Relaxed structures: TiNBr on BiOI

In the stack, the two sheets are strained by up to about 3% to share a cell.

The stack (Bi16Br18I16N18O16Ti18), relaxed in r2SCAN+rVV10:
102
Lattice="8.7226 0 0 1.7287 14.0707 0 0 0 29.2556" pbc="T T F"
I 4.361 0 6.94
I 7.848 1.76 6.939
I 2.613 3.519 6.94
I 6.1 5.277 6.94
I 0.864 7.035 6.94
I 4.352 8.793 6.94
I 7.839 10.552 6.939
I 2.603 12.311 6.939
Bi 1.744 0.878 8.828
Bi 5.23 2.637 8.829
Bi 8.717 4.396 8.829
Bi 3.482 6.155 8.829
Bi 6.969 7.916 8.829
Bi 1.734 9.675 8.828
Bi 5.221 11.433 8.829
Bi 8.707 13.191 8.828
O 8.721 0.001 10.083
O 6.108 0.881 10.072
O 3.485 1.761 10.08
O 0.867 2.638 10.075
O 6.974 3.519 10.085
O 4.356 4.398 10.076
O 1.737 5.277 10.085
O 7.845 6.156 10.078
O 5.227 7.034 10.083
O 2.606 7.913 10.076
O 8.714 8.792 10.085
O 6.097 9.672 10.073
O 3.476 10.551 10.081
O 9.583 11.432 10.072
O 6.966 12.311 10.079
O 4.344 13.191 10.07
Bi 4.362 0 11.328
Bi 7.848 1.759 11.328
Bi 2.613 3.518 11.329
Bi 6.101 5.277 11.33
Bi 0.864 7.035 11.33
Bi 4.35 8.793 11.329
Bi 7.839 10.553 11.327
Bi 2.602 12.311 11.327
I 1.75 0.865 13.207
I 5.217 2.63 13.2
I 8.714 4.393 13.247
I 3.488 6.154 13.219
I 6.966 7.928 13.224
I 1.746 9.677 13.231
I 5.226 11.44 13.177
I 8.697 13.195 13.219
Br 4.669 0.17 16.796
Br 0.971 1.743 16.819
Br 6.037 3.304 16.818
Br 2.337 4.854 16.806
Br 7.382 6.415 16.812
Br 3.695 7.993 16.804
Br 8.72 9.554 16.805
Br 5.043 11.109 16.832
Br 10.102 12.672 16.809
Ti 0.309 0.171 18.792
Ti 5.349 1.733 18.787
Ti 1.663 3.297 18.793
Ti 6.702 4.862 18.795
Ti 3.018 6.423 18.784
Ti 8.054 7.987 18.788
Ti 4.369 9.55 18.797
Ti 9.409 11.114 18.788
Ti 5.723 12.679 18.793
N 7.19 0.951 19.169
N 3.506 2.515 19.168
N 8.544 4.079 19.174
N 4.859 5.642 19.169
N 1.174 7.205 19.166
N 6.212 8.769 19.171
N 2.528 10.332 19.173
N 7.567 11.896 19.169
N 3.881 13.459 19.17
N 4.672 0.171 19.859
N 0.986 1.733 19.865
N 6.023 3.295 19.863
N 2.341 4.862 19.859
N 7.379 6.426 19.863
N 3.692 7.984 19.861
N 8.732 9.55 19.859
N 5.047 11.116 19.868
N 10.084 12.677 19.861
Ti 2.829 0.952 20.241
Ti 7.866 2.515 20.243
Ti 4.182 4.079 20.241
Ti 9.222 5.645 20.241
Ti 5.535 7.206 20.241
Ti 1.85 8.767 20.241
Ti 6.89 10.333 20.241
Ti 3.204 11.896 20.243
Ti 8.243 13.459 20.241
Br 7.191 0.952 22.22
Br 3.506 2.516 22.219
Br 8.543 4.079 22.22
Br 4.861 5.641 22.22
Br 1.174 7.206 22.22
Br 6.212 8.77 22.22
Br 2.525 10.332 22.221
Br 7.567 11.895 22.22
Br 3.882 13.459 22.22
